Relaxed structures from a DFT study of MoCp(CO)2(NO) adsorbed on Mo(110) precovered with 1.1 (Cp) per nm²

They can include metastable forms and reference structures, such as a clean host or a free molecule. Learned potentials proposed many of the starting structures, and made any amorphous part.

A slab (C17H15Mo101NO3), relaxed in rev-vdW-DF2 with the first 50 atoms held:
137
Lattice="13.6343 0 0 -4.5448 12.8545 0 0 0 25" pbc="T T F"
Mo 0 0 6
Mo 2.727 0 6
Mo 5.454 0 6
Mo 8.181 0 6
Mo 10.907 0 6
Mo -0.909 2.571 6
Mo 1.818 2.571 6
Mo 4.545 2.571 6
Mo 7.272 2.571 6
Mo 9.998 2.571 6
Mo -1.818 5.142 6
Mo 0.909 5.142 6
Mo 3.636 5.142 6
Mo 6.363 5.142 6
Mo 9.089 5.142 6
Mo -2.727 7.713 6
Mo 0 7.713 6
Mo 2.727 7.713 6
Mo 5.454 7.713 6
Mo 8.181 7.713 6
Mo -3.636 10.284 6
Mo -0.909 10.284 6
Mo 1.818 10.284 6
Mo 4.545 10.284 6
Mo 7.272 10.284 6
Mo 0.909 1.286 8.226
Mo 3.636 1.286 8.226
Mo 6.363 1.286 8.226
Mo 9.089 1.286 8.226
Mo 11.816 1.286 8.226
Mo 0 3.856 8.226
Mo 2.727 3.856 8.226
Mo 5.454 3.856 8.226
Mo 8.181 3.856 8.226
Mo 10.907 3.856 8.226
Mo -0.909 6.427 8.226
Mo 1.818 6.427 8.226
Mo 4.545 6.427 8.226
Mo 7.272 6.427 8.226
Mo 9.999 6.427 8.226
Mo -1.818 8.998 8.226
Mo 0.909 8.998 8.226
Mo 3.636 8.998 8.226
Mo 6.363 8.998 8.226
Mo 9.089 8.998 8.226
Mo -2.727 11.569 8.226
Mo 0 11.569 8.226
Mo 2.727 11.569 8.226
Mo 5.454 11.569 8.226
Mo 8.181 11.569 8.226
Mo 1.827 2.566 10.435
Mo 10.012 2.619 10.414
Mo 3.628 5.129 10.435
Mo -1.806 5.17 10.408
Mo 0.007 7.73 10.445
Mo 2.725 7.696 10.439
Mo 5.451 7.692 10.437
Mo 1.827 10.254 10.412
Mo 7.27 10.298 10.449
Mo 3.604 12.828 10.425
Mo 2.723 0.003 10.454
Mo 10.915 0.006 10.478
Mo 13.617 0 10.472
Mo 4.565 2.548 10.462
Mo -0.905 2.569 10.477
Mo 7.281 2.56 10.524
Mo 0.899 5.146 10.458
Mo 6.38 5.127 10.479
Mo 9.079 5.17 10.457
Mo -2.712 7.713 10.459
Mo 8.167 7.725 10.453
Mo -3.627 10.277 10.471
Mo -0.908 10.283 10.454
Mo 4.559 10.279 10.476
Mo 0.903 12.831 10.451
Mo 0.066 3.819 12.539
Mo 9.958 6.42 12.543
Mo 0.91 1.271 12.613
Mo 3.63 1.274 12.578
Mo 9.169 1.262 12.551
Mo 2.698 3.836 12.567
Mo 5.362 3.87 12.646
Mo 10.919 3.88 12.565
Mo 4.558 6.458 12.607
Mo 3.662 8.917 12.629
Mo 0.892 8.963 12.601
Mo 9.13 9.009 12.551
Mo 2.689 11.488 12.578
Mo -2.72 11.58 12.596
Mo 0.006 11.588 12.556
Mo 5.474 11.566 12.65
Mo 8.161 11.616 12.595
Mo 11.884 1.329 12.722
Mo -0.936 6.391 12.667
Mo 7.246 6.442 12.707
Mo 1.773 6.451 12.662
Mo -1.778 9.014 12.71
Mo 6.399 9.039 12.683
Mo 6.363 1.256 12.768
Mo 8.202 3.893 12.794
N 7.926 0.322 13.95
C 9.753 2.728 14.095
C 6.58 3.092 14.3
O 3.872 11.835 14.275
O 11.081 2.775 14.383
C 5.729 6.749 14.638
C 4.468 7.572 14.635
C 0.982 7.85 14.645
C -0.255 8.706 14.643
C 0.519 6.446 14.742
C -1.402 7.771 14.735
C 4.899 8.988 14.722
O 5.553 3.721 14.771
C 6.851 7.703 14.76
C -0.914 6.423 14.913
C 6.328 9.039 14.925
Mo 8.119 2.006 15.021
H 1.14 5.639 15.141
H -2.375 8.07 15.137
H 4.254 9.788 15.102
H 5.738 5.806 15.193
H 7.823 7.424 15.173
H -0.253 9.617 15.248
H 3.644 7.226 15.266
H 1.822 8.18 15.263
H -1.475 5.605 15.364
H 6.863 9.865 15.39
H 10.066 0.586 16.861
H 10.075 3.282 16.948
C 7.832 0.789 17.01
C 9.19 1.223 16.957
C 9.192 2.65 16.995
H 2.949 12.611 16.951
H 5.91 1.947 17.112
C 6.997 1.938 17.094
C 7.838 3.091 17.081
H 7.498 4.124 17.103

A slab (C17H15Mo101NO3), relaxed in rev-vdW-DF2 with the first 50 atoms held:
137
Lattice="13.6343 0 0 -4.5448 12.8545 0 0 0 25" pbc="T T F"
Mo 0 0 6
Mo 2.727 0 6
Mo 5.454 0 6
Mo 8.181 0 6
Mo 10.907 0 6
Mo -0.909 2.571 6
Mo 1.818 2.571 6
Mo 4.545 2.571 6
Mo 7.272 2.571 6
Mo 9.998 2.571 6
Mo -1.818 5.142 6
Mo 0.909 5.142 6
Mo 3.636 5.142 6
Mo 6.363 5.142 6
Mo 9.089 5.142 6
Mo -2.727 7.713 6
Mo 0 7.713 6
Mo 2.727 7.713 6
Mo 5.454 7.713 6
Mo 8.181 7.713 6
Mo -3.636 10.284 6
Mo -0.909 10.284 6
Mo 1.818 10.284 6
Mo 4.545 10.284 6
Mo 7.272 10.284 6
Mo 0.909 1.286 8.226
Mo 3.636 1.286 8.226
Mo 6.363 1.286 8.226
Mo 9.089 1.286 8.226
Mo 11.816 1.286 8.226
Mo 0 3.856 8.226
Mo 2.727 3.856 8.226
Mo 5.454 3.856 8.226
Mo 8.181 3.856 8.226
Mo 10.907 3.856 8.226
Mo -0.909 6.427 8.226
Mo 1.818 6.427 8.226
Mo 4.545 6.427 8.226
Mo 7.272 6.427 8.226
Mo 9.999 6.427 8.226
Mo -1.818 8.998 8.226
Mo 0.909 8.998 8.226
Mo 3.636 8.998 8.226
Mo 6.363 8.998 8.226
Mo 9.089 8.998 8.226
Mo -2.727 11.569 8.226
Mo 0 11.569 8.226
Mo 2.727 11.569 8.226
Mo 5.454 11.569 8.226
Mo 8.181 11.569 8.226
Mo 4.571 2.555 10.449
Mo 10.018 2.613 10.422
Mo 0.911 5.136 10.43
Mo -1.801 5.176 10.428
Mo 9.097 5.152 10.441
Mo 2.734 7.716 10.435
Mo 5.463 7.717 10.441
Mo 1.791 10.269 10.433
Mo 4.55 10.301 10.434
Mo 9.977 10.276 10.427
Mo -1.828 12.836 10.44
Mo 3.604 12.83 10.419
Mo 10.913 0.001 10.473
Mo 13.615 0.001 10.468
Mo -0.894 2.567 10.48
Mo 1.839 2.555 10.464
Mo 7.276 2.563 10.531
Mo 3.634 5.137 10.473
Mo 6.379 5.145 10.476
Mo -2.725 7.728 10.454
Mo 0.017 7.705 10.469
Mo 8.186 7.71 10.454
Mo -0.908 10.262 10.459
Mo 7.261 10.296 10.476
Mo 0.882 12.846 10.453
Mo 2.7 3.849 12.545
Mo 0.048 3.877 12.535
Mo 2.706 11.548 12.546
Mo 9.177 1.231 12.55
Mo 5.386 3.92 12.646
Mo 10.929 3.899 12.605
Mo -0.947 6.425 12.551
Mo 7.289 6.445 12.595
Mo 9.983 6.405 12.581
Mo 3.613 8.936 12.568
Mo -1.821 8.976 12.57
Mo 6.38 8.993 12.573
Mo 9.091 9.002 12.575
Mo -2.714 11.582 12.602
Mo 8.123 11.612 12.601
Mo 0.908 1.23 12.718
Mo 3.653 1.295 12.67
Mo 6.389 1.309 12.729
Mo 11.881 1.31 12.725
Mo 1.791 6.398 12.694
Mo 4.553 6.488 12.685
Mo 0.936 8.99 12.695
Mo -0.008 11.547 12.661
Mo 5.455 11.496 12.692
Mo 8.235 3.89 12.795
N 7.922 0.319 13.959
C 9.743 2.71 14.089
C 6.6 3.147 14.299
O 3.855 11.817 14.288
O 11.078 2.735 14.371
C 3.779 7.849 14.633
C 2.542 8.708 14.63
C -1.608 11.833 14.64
C 3.308 6.447 14.743
C -2.84 12.695 14.656
C -0.454 12.754 14.743
C 2.18 1.239 14.753
O 5.592 3.816 14.772
C 1.393 7.789 14.77
C 3.616 1.25 14.915
C 1.877 6.44 14.943
Mo 8.106 2.009 15.019
H 3.937 5.637 15.131
H 0.523 12.446 15.132
H 1.566 2.045 15.168
H 0.428 8.096 15.184
H 4.637 8.178 15.225
H 2.566 9.654 15.179
H -1.614 10.908 15.225
H 4.194 2.079 15.327
H -3.697 12.371 15.252
H 1.316 5.638 15.418
H 10.103 0.616 16.822
C 9.224 1.246 16.937
H 10.085 3.317 16.896
C 7.873 0.798 17.021
C 9.212 2.673 16.968
H 3.004 12.615 16.981
C 7.028 1.941 17.116
C 7.857 3.103 17.079
H 7.508 4.132 17.096
H 5.942 1.937 17.177

A slab (C17H15Mo101NO3), relaxed in rev-vdW-DF2 with the first 50 atoms held:
137
Lattice="13.6343 0 0 -4.5448 12.8545 0 0 0 25" pbc="T T F"
Mo 0 0 6
Mo 2.727 0 6
Mo 5.454 0 6
Mo 8.181 0 6
Mo 10.907 0 6
Mo -0.909 2.571 6
Mo 1.818 2.571 6
Mo 4.545 2.571 6
Mo 7.272 2.571 6
Mo 9.998 2.571 6
Mo -1.818 5.142 6
Mo 0.909 5.142 6
Mo 3.636 5.142 6
Mo 6.363 5.142 6
Mo 9.089 5.142 6
Mo -2.727 7.713 6
Mo 0 7.713 6
Mo 2.727 7.713 6
Mo 5.454 7.713 6
Mo 8.181 7.713 6
Mo -3.636 10.284 6
Mo -0.909 10.284 6
Mo 1.818 10.284 6
Mo 4.545 10.284 6
Mo 7.272 10.284 6
Mo 0.909 1.286 8.226
Mo 3.636 1.286 8.226
Mo 6.363 1.286 8.226
Mo 9.089 1.286 8.226
Mo 11.816 1.286 8.226
Mo 0 3.856 8.226
Mo 2.727 3.856 8.226
Mo 5.454 3.856 8.226
Mo 8.181 3.856 8.226
Mo 10.907 3.856 8.226
Mo -0.909 6.427 8.226
Mo 1.818 6.427 8.226
Mo 4.545 6.427 8.226
Mo 7.272 6.427 8.226
Mo 9.999 6.427 8.226
Mo -1.818 8.998 8.226
Mo 0.909 8.998 8.226
Mo 3.636 8.998 8.226
Mo 6.363 8.998 8.226
Mo 9.089 8.998 8.226
Mo -2.727 11.569 8.226
Mo 0 11.569 8.226
Mo 2.727 11.569 8.226
Mo 5.454 11.569 8.226
Mo 8.181 11.569 8.226
Mo 10.019 2.612 10.42
Mo 0.907 5.127 10.408
Mo -1.798 5.177 10.429
Mo 9.1 5.154 10.438
Mo 0 7.707 10.449
Mo 2.721 7.694 10.428
Mo 9.98 10.276 10.427
Mo -1.826 12.839 10.44
Mo 3.604 12.831 10.422
Mo 10.91 0 10.475
Mo 13.615 0 10.467
Mo -0.894 2.564 10.477
Mo 1.84 2.556 10.467
Mo 4.575 2.555 10.453
Mo 7.28 2.566 10.533
Mo 3.642 5.121 10.453
Mo 6.381 5.145 10.475
Mo -2.726 7.728 10.456
Mo 5.446 7.717 10.459
Mo 8.185 7.71 10.451
Mo -0.906 10.264 10.459
Mo 1.801 10.254 10.454
Mo 4.542 10.291 10.459
Mo 7.26 10.296 10.476
Mo 0.887 12.846 10.452
Mo 0.062 3.897 12.534
Mo 2.703 3.866 12.549
Mo 2.715 11.558 12.55
Mo 9.182 1.247 12.553
Mo 10.933 3.902 12.599
Mo -0.928 6.442 12.558
Mo 1.821 6.444 12.588
Mo 7.309 6.448 12.584
Mo 9.995 6.413 12.584
Mo -1.803 8.978 12.582
Mo 6.407 9 12.566
Mo 9.101 9.01 12.577
Mo -2.713 11.585 12.604
Mo 8.127 11.614 12.6
Mo 0.91 1.232 12.719
Mo 3.659 1.301 12.671
Mo 6.4 1.317 12.73
Mo 11.892 1.323 12.725
Mo 5.383 3.933 12.657
Mo 4.52 6.45 12.676
Mo 0.901 8.96 12.689
Mo 3.645 8.967 12.663
Mo 5.465 11.515 12.69
Mo -0.013 11.564 12.652
Mo 8.239 3.898 12.791
N 7.926 0.344 13.97
C 9.754 2.725 14.092
C 6.61 3.166 14.309
O 3.849 11.853 14.295
O 11.087 2.752 14.376
C -1.597 11.841 14.638
C 2.94 6.638 14.652
C 1.706 7.492 14.656
C 2.18 8.894 14.742
C -2.831 12.702 14.655
C -0.444 12.766 14.742
C 2.186 1.247 14.754
O 5.6 3.828 14.783
C 4.091 7.557 14.76
C 3.622 1.261 14.916
C 3.611 8.91 14.914
Mo 8.118 2.032 15.026
H 1.563 9.709 15.134
H 0.533 12.462 15.132
H 1.571 2.051 15.169
H 2.943 5.697 15.209
H 0.844 7.172 15.247
H 5.06 7.252 15.167
H -1.601 10.917 15.223
H 4.199 2.088 15.332
H -3.687 12.376 15.252
H 4.172 9.729 15.358
H 10.291 0.897 16.809
C 9.335 1.402 16.934
H 9.916 3.569 16.911
C 8.058 0.778 17.017
C 9.135 2.815 16.978
H 3.327 12.562 16.962
C 7.067 1.798 17.126
C 7.735 3.06 17.096
H 7.251 4.033 17.125
H 5.992 1.649 17.194

A slab (C17H15Mo101NO3), relaxed in rev-vdW-DF2 with the first 50 atoms held:
137
Lattice="13.6343 0 0 -4.5448 12.8545 0 0 0 25" pbc="T T F"
Mo 0 0 6
Mo 2.727 0 6
Mo 5.454 0 6
Mo 8.181 0 6
Mo 10.907 0 6
Mo -0.909 2.571 6
Mo 1.818 2.571 6
Mo 4.545 2.571 6
Mo 7.272 2.571 6
Mo 9.998 2.571 6
Mo -1.818 5.142 6
Mo 0.909 5.142 6
Mo 3.636 5.142 6
Mo 6.363 5.142 6
Mo 9.089 5.142 6
Mo -2.727 7.713 6
Mo 0 7.713 6
Mo 2.727 7.713 6
Mo 5.454 7.713 6
Mo 8.181 7.713 6
Mo -3.636 10.284 6
Mo -0.909 10.284 6
Mo 1.818 10.284 6
Mo 4.545 10.284 6
Mo 7.272 10.284 6
Mo 0.909 1.286 8.226
Mo 3.636 1.286 8.226
Mo 6.363 1.286 8.226
Mo 9.089 1.286 8.226
Mo 11.816 1.286 8.226
Mo 0 3.856 8.226
Mo 2.727 3.856 8.226
Mo 5.454 3.856 8.226
Mo 8.181 3.856 8.226
Mo 10.907 3.856 8.226
Mo -0.909 6.427 8.226
Mo 1.818 6.427 8.226
Mo 4.545 6.427 8.226
Mo 7.272 6.427 8.226
Mo 9.999 6.427 8.226
Mo -1.818 8.998 8.226
Mo 0.909 8.998 8.226
Mo 3.636 8.998 8.226
Mo 6.363 8.998 8.226
Mo 9.089 8.998 8.226
Mo -2.727 11.569 8.226
Mo 0 11.569 8.226
Mo 2.727 11.569 8.226
Mo 5.454 11.569 8.226
Mo 8.181 11.569 8.226
Mo 2.743 0.012 10.422
Mo 1.812 2.562 10.446
Mo 10.012 2.605 10.42
Mo 12.708 2.566 10.437
Mo 0.909 5.135 10.437
Mo -1.797 5.167 10.411
Mo 9.105 5.152 10.441
Mo 2.729 7.711 10.435
Mo 8.184 7.703 10.45
Mo -3.631 10.299 10.448
Mo -0.915 10.289 10.441
Mo 1.793 10.257 10.427
Mo 3.609 12.827 10.422
Mo 13.624 0.011 10.471
Mo 4.55 2.562 10.477
Mo 7.277 2.563 10.531
Mo 3.638 5.142 10.466
Mo 6.396 5.129 10.462
Mo -2.723 7.72 10.485
Mo -0.004 7.717 10.483
Mo 5.459 7.712 10.453
Mo 4.538 10.286 10.458
Mo 7.277 10.288 10.479
Mo 0.905 12.843 10.454
Mo 6.385 12.841 10.491
Mo 3.632 8.959 12.548
Mo 9.157 1.218 12.553
Mo 0.905 1.294 12.553
Mo 3.626 1.274 12.571
Mo 0.056 3.907 12.567
Mo 10.902 3.882 12.57
Mo 7.28 6.419 12.573
Mo 10.016 6.354 12.557
Mo 4.582 6.454 12.559
Mo 0.887 9.048 12.554
Mo 6.315 9.013 12.572
Mo 2.695 11.508 12.599
Mo -2.75 11.558 12.597
Mo 0.032 11.573 12.56
Mo 11.885 1.325 12.699
Mo 2.678 3.843 12.688
Mo 5.382 3.918 12.668
Mo -0.888 6.374 12.687
Mo 1.852 6.474 12.699
Mo 9.045 8.968 12.701
Mo -1.83 9.055 12.701
Mo 5.45 11.485 12.696
Mo 8.193 11.594 12.72
Mo 6.35 1.273 12.782
Mo 8.207 3.873 12.778
N 7.92 0.317 13.966
C 9.736 2.71 14.082
C 6.573 3.113 14.32
O 3.873 11.809 14.293
O 11.067 2.757 14.366
C 1.143 4.114 14.63
C -0.088 4.989 14.624
C -2.6 10.426 14.632
C -3.829 11.306 14.642
C 2.304 5.028 14.748
C -3.091 9.03 14.745
O 5.567 3.782 14.788
C 0.396 6.382 14.758
C 8.644 10.393 14.761
C 1.829 6.379 14.939
C 9.11 9.037 14.936
Mo 8.106 2.009 15.025
H 3.275 4.711 15.146
H 1.118 3.197 15.225
H -0.964 4.65 15.186
H -0.211 7.188 15.18
H -2.487 8.222 15.171
H -1.74 10.74 15.231
H 7.685 10.708 15.183
H -3.803 12.217 15.246
H 2.396 7.174 15.419
H 8.545 8.245 15.423
H 10.29 0.926 16.83
C 9.325 1.413 16.944
H 9.866 3.591 16.915
C 8.058 0.766 17.021
C 9.099 2.823 16.979
H 3.345 12.548 16.962
C 7.05 1.769 17.117
C 7.694 3.043 17.086
H 7.191 4.006 17.105
H 5.976 1.601 17.16
